Relaxed surfaces of Ti5N6 (C2/m)

Miller indices refer to the conventional cell with roughly a = 12.9 Å, b = 3.0 Å, c = 6.0 Å, beta = 103.4°. A slab's termination, or an adsorbate's site, needn't be the most stable one. Unless it was free, the lattice is the bulk crystal's, which may come from another functional.

A (11-2) slab (30 N and 25 Ti atoms), relaxed in r2SCAN:
55
Lattice="6.5528 0 0 2.6666 8.023 0 0 0 23.3267" pbc="T T F"
N 8.585 6.199 7.11
N 0.671 1.889 7.392
Ti 6.547 0.006 7.457
N 4.581 0.659 7.461
Ti 5.372 2.796 7.544
N 3.423 3.279 7.517
N 5.792 4.739 7.493
N 4.639 7.333 7.48
Ti 2.655 1.385 7.56
Ti 3.76 5.359 7.599
Ti 6.697 6.562 7.558
N 6.569 0.063 9.377
N 2.65 1.306 9.534
Ti 0.695 2.01 9.514
N 5.292 2.674 9.521
Ti 6.095 4.683 9.533
N 6.584 6.674 9.524
Ti 4.67 0.566 9.595
Ti 3.248 3.406 9.552
N 1.342 3.913 9.634
N 3.97 5.327 9.563
Ti 4.486 7.306 9.615
N 0.69 2.04 11.555
Ti 3.9 5.386 11.649
Ti 6.777 6.658 11.632
N 4.56 0.637 11.66
Ti 2.474 1.26 11.694
Ti 5.351 2.532 11.678
N 3.308 3.28 11.675
Ti 1.349 3.959 11.663
N 5.943 4.638 11.652
N 4.69 7.281 11.666
N 2.009 5.878 11.772
Ti 4.765 0.612 13.711
N 1.356 4.006 13.692
Ti 4.581 7.352 13.732
N 2.667 1.244 13.803
N 5.281 2.591 13.763
Ti 3.156 3.235 13.794
Ti 6.003 4.512 13.775
N 3.959 5.244 13.805
Ti 2.003 5.909 13.813
N 6.6 6.612 13.793
N 2.682 7.856 13.95
Ti 5.491 2.559 15.727
N 4.612 0.585 15.847
Ti 2.554 1.356 15.769
N 3.459 3.179 15.833
N 5.828 4.639 15.81
Ti 3.879 5.122 15.783
Ti 6.595 6.534 15.767
N 2.027 6.029 15.934
N 4.67 7.259 15.866
Ti 2.704 7.912 15.87
N 0.666 1.719 16.217

A (100) slab (12 N and 10 Ti atoms), relaxed in r2SCAN:
22
Lattice="2.9733 0 0 0 6.0099 0 0 0 25.1754" pbc="T T F"
N 0 0.121 7.3
N 0 3.123 7.418
Ti 1.487 1.554 7.595
Ti 1.487 4.691 7.573
N 1.487 4.529 9.43
N 1.487 1.743 9.457
Ti 0 3.125 9.52
Ti 1.487 4.765 11.44
Ti 1.487 1.589 11.526
N 0 3.178 11.546
N 0 0.165 11.598
N 1.487 1.659 13.629
Ti 0 3.248 13.649
N 1.487 4.672 13.577
Ti 0 0.072 13.736
N 0 0.308 15.746
Ti 1.487 1.712 15.655
N 0 3.095 15.718
Ti 0 0.146 17.602
Ti 0 3.283 17.58
N 1.487 1.714 17.757
N 1.487 4.716 17.875

A (31-2) slab (36 N and 30 Ti atoms), relaxed in r2SCAN with the first 26 atoms held:
66
Lattice="7.7858 0 0 -3.2707 7.148 0 0 0 26.5787" pbc="T T F"
N 3.346 0.329 11.243
Ti 4.434 2.206 11.215
N 5.654 3.871 11.222
Ti -1.183 5.704 11.343
N -2.694 6.861 11.823
Ti 1.703 1.398 11.896
N 2.83 3.082 11.969
Ti 1.318 4.239 12.449
N 0.06 2.466 12.55
Ti 6.758 0.589 12.578
N 2.268 6.072 12.57
N 5.049 1.727 13.239
Ti -1.649 3.604 13.211
N -0.429 5.269 13.219
Ti 0.521 7.102 13.34
N 2.279 1.111 13.819
Ti 3.406 2.795 13.893
N 4.533 4.48 13.966
Ti 3.021 5.637 14.446
N 1.763 3.864 14.546
N 7.241 0.322 14.566
Ti 0.676 1.987 14.574
N -1.033 3.124 15.236
Ti 0.054 5.002 15.208
N 1.274 6.666 15.215
Ti 5.494 1.352 15.336
N 6.992 0.311 7.911
N 1.651 4.182 7.882
Ti 2.564 5.911 7.904
N 1.096 6.838 8.531
Ti 5.67 1.536 8.627
N -1.218 3.308 8.593
Ti -0.032 4.906 8.665
N 3.934 2.48 9.217
N -1.594 6.052 9.245
Ti 2.801 0.676 9.36
Ti 5.056 4.287 9.447
Ti 2.252 3.549 9.556
N 3.329 5.388 9.642
Ti -3.254 7.144 9.688
N 1.199 1.759 9.846
N 6.137 1.068 10.515
Ti -0.41 2.778 10.507
N 0.63 4.618 10.517
Ti 1.789 6.39 10.631
N 4.012 2.498 15.782
Ti 5.131 4.135 15.871
N -1.553 5.884 16.013
Ti -3.09 7.028 16.376
N 3.475 5.214 16.548
N 1.184 1.738 16.561
Ti 2.323 3.447 16.551
N 6.29 0.891 17.248
N 0.615 4.59 17.156
Ti -0.517 2.816 17.512
Ti 1.617 6.404 17.489
Ti -1.048 5.645 17.842
N 5.726 3.936 17.923
N 3.367 0.043 18.202
Ti 1.922 1.418 18.367
N 2.888 3.087 18.37
Ti 3.891 4.725 18.429
N -2.6 6.653 18.463
Ti 6.975 0.446 19.018
N 0.158 2.126 19.113
N 2.61 6.024 19.118

A (11-3) slab (42 N and 35 Ti atoms), relaxed in r2SCAN:
77
Lattice="6.5528 0 0 -3.2116 10.2234 0 0 0 26.002" pbc="T T F"
N -1.759 7.768 7.382
N 1.97 6.528 7.553
Ti 0.012 7.075 7.604
N -0.623 5.319 7.927
Ti 3.915 6.046 7.872
N 0.705 2.855 8.123
Ti 1.376 4.665 8.1
N 3.309 4.053 8.224
Ti 5.383 3.332 8.483
N 4.493 1.559 8.771
Ti 2.456 2.172 8.772
N 2.132 0.178 9.03
Ti -1.924 8.66 9.09
Ti 0.886 9.974 9.207
N 2.669 9.039 9.268
N 0.041 7.754 9.456
Ti 2.034 7.185 9.608
N 3.961 6.435 9.798
N 1.365 5.212 9.948
Ti -0.548 5.723 10.058
Ti 3.141 4.499 10.349
N 5.264 3.853 10.383
N 2.647 2.544 10.687
Ti 4.784 1.92 10.828
N 0.035 1.174 11.012
Ti 1.91 0.65 11.09
N 0.771 10.164 11.163
Ti 2.748 9.476 11.317
N -1.891 8.838 11.443
N 2.043 7.611 11.574
Ti 0.113 8.107 11.627
Ti 3.825 6.857 11.933
N -0.636 6.253 12.038
Ti -1.098 4.278 12.397
N 3.371 4.907 12.351
Ti 2.586 3.037 12.699
N 0.69 3.557 12.725
N 4.623 2.314 12.863
Ti 0.032 1.645 13.001
N 1.993 0.976 13.139
Ti 4.03 0.253 13.303
N 2.714 9.957 13.277
Ti -2.05 9.235 13.605
N 0.033 8.607 13.651
N 4.041 7.26 13.964
Ti -0.421 6.657 14.069
Ti 3.291 5.406 14.375
N 1.361 5.902 14.428
N -1.257 4.676 14.559
Ti 0.656 4.037 14.685
N 2.633 3.35 14.839
Ti 4.706 2.64 14.912
N 0.028 2.116 14.99
Ti 1.832 1.37 15.174
N 3.969 0.746 15.314
N -1.859 9.661 15.619
Ti 0.264 9.014 15.653
Ti 3.953 7.791 15.944
N 2.039 8.302 16.054
N -0.556 7.078 16.204
Ti 1.37 6.329 16.394
N 3.363 5.76 16.546
N 0.735 4.474 16.734
Ti 2.519 3.54 16.795
Ti -1.225 4.854 16.912
N 4.484 3.112 16.972
Ti 4.159 1.118 17.23
N 2.123 1.731 17.231
Ti -1.979 10.182 17.519
N 0.095 9.46 17.778
N 5.911 0.435 17.879
Ti 2.028 8.848 17.902
Ti -0.511 7.468 18.13
N -2.526 8.194 18.075
Ti 3.392 6.439 18.398
N 1.434 6.985 18.449
N -1.389 5.745 18.62

A (31-3) slab (42 N and 35 Ti atoms), relaxed in r2SCAN:
77
Lattice="7.7858 0 0 -1.5675 8.7758 0 0 0 26.0144" pbc="T T F"
Ti 1.374 6.334 7.533
N 0.908 1.717 7.706
N 0.446 4.774 7.797
N -0.039 7.445 7.796
Ti 0.036 0.057 8.108
N 5.003 7.221 8.145
Ti -0.426 2.982 8.231
Ti 6.445 5.918 8.417
N 6.129 1.194 8.593
N 5.674 4.041 8.61
Ti 4.605 2.454 9.08
Ti 3.608 8.206 9.07
N 2.207 6.546 9.263
N 3.433 0.638 9.37
N 2.865 3.482 9.357
Ti 1.835 1.802 9.495
Ti 1.338 4.683 9.722
N 0.599 0.178 9.926
Ti 0.548 7.707 9.892
N 0.1 3.01 10.127
N -0.495 5.934 10.21
Ti 6.829 1.181 10.638
Ti 6.146 4.296 10.651
N 5.084 2.439 10.987
N 4.532 5.313 11.045
N 4.026 8.316 10.963
Ti 3.011 6.512 11.314
Ti 3.405 3.638 11.37
Ti 3.777 0.743 11.496
N 2.275 1.957 11.591
N 1.767 4.814 11.76
N 1.266 7.729 11.794
Ti 0.724 2.967 12.184
Ti 0.054 6.093 12.198
N 7.268 1.365 12.61
N 6.768 4.252 12.636
N 6.237 7.113 12.703
Ti 4.732 8.33 12.914
Ti 5.109 5.446 13.007
Ti 5.487 2.562 13.1
N 3.982 3.779 13.312
N 4.519 0.751 13.405
N 3.451 6.639 13.379
Ti 2.379 4.799 13.816
Ti 1.709 7.924 13.831
N 1.167 3.162 14.221
N 0.666 6.077 14.254
N 1.726 0.159 14.424
Ti 0.223 1.373 14.519
Ti -0.972 7.253 14.644
Ti -0.578 4.379 14.7
N 5.687 5.578 14.969
N 5.135 8.452 15.027
N 6.193 2.576 15.051
Ti 4.957 0.935 15.377
Ti 4.073 6.595 15.363
N 2.928 4.957 15.804
N 2.333 7.881 15.888
N 3.401 1.938 16.089
Ti 1.885 3.184 16.122
Ti 1.095 6.209 16.293
Ti 2.165 0.313 16.519
N 0.567 1.478 16.644
N -0.432 7.41 16.657
N 0.226 4.345 16.751
Ti 6.61 2.686 16.944
Ti 5.614 8.437 16.934
N 5.657 0.922 17.421
N 4.545 6.85 17.405
Ti 3.774 4.973 17.598
Ti 2.859 7.91 17.784
Ti 3.965 2.058 17.907
N 5.216 3.671 17.869
N 2.472 3.447 18.218
N 1.987 6.117 18.217
N 3.093 0.399 18.308
Ti 1.059 4.558 18.482

A (11-1) slab (24 N and 20 Ti atoms), relaxed in r2SCAN:
44
Lattice="6.5528 0 0 1.9921 6.4024 0 0 0 24.8534" pbc="T T F"
N 5.09 3.447 7.475
N 7.966 4.781 7.535
Ti 3.256 4.052 7.805
Ti 6.085 4.99 8.107
N 3.966 5.765 8.314
Ti 8.516 6.382 8.513
N 4.588 0.591 8.705
Ti 2.6 1.171 9.04
N 0.683 1.758 9.049
Ti 5.34 2.499 9.142
N 3.319 3.123 9.541
N 5.912 4.426 9.982
Ti 3.825 4.994 10.34
N 1.999 5.81 10.348
Ti 6.672 6.239 10.733
N 2.633 0.535 10.883
Ti 0.649 1.212 11.098
N 5.275 1.826 11.297
Ti 3.261 2.524 11.523
N 1.334 2.958 11.828
Ti 6.101 3.712 11.938
N 4.009 4.309 12.222
N 6.559 5.606 12.631
Ti 4.467 6.204 12.915
N 0.689 0.555 13.026
Ti 5.316 0.989 13.331
N 3.301 1.687 13.556
Ti 1.375 2.3 13.755
N 5.943 2.978 13.971
Ti 3.896 3.676 14.121
N 2.017 4.105 14.505
Ti 6.743 4.921 14.514
N 4.657 5.489 14.872
N 5.258 0.39 15.312
Ti 3.236 1.014 15.712
N 1.34 1.755 15.805
Ti 5.976 2.342 15.814
N 3.989 2.922 16.149
Ti 2.053 3.533 16.34
N 6.603 4.15 16.539
Ti 4.483 4.925 16.747
Ti 7.313 5.863 17.048
N 2.602 5.134 17.318
N 3.486 0.066 17.379
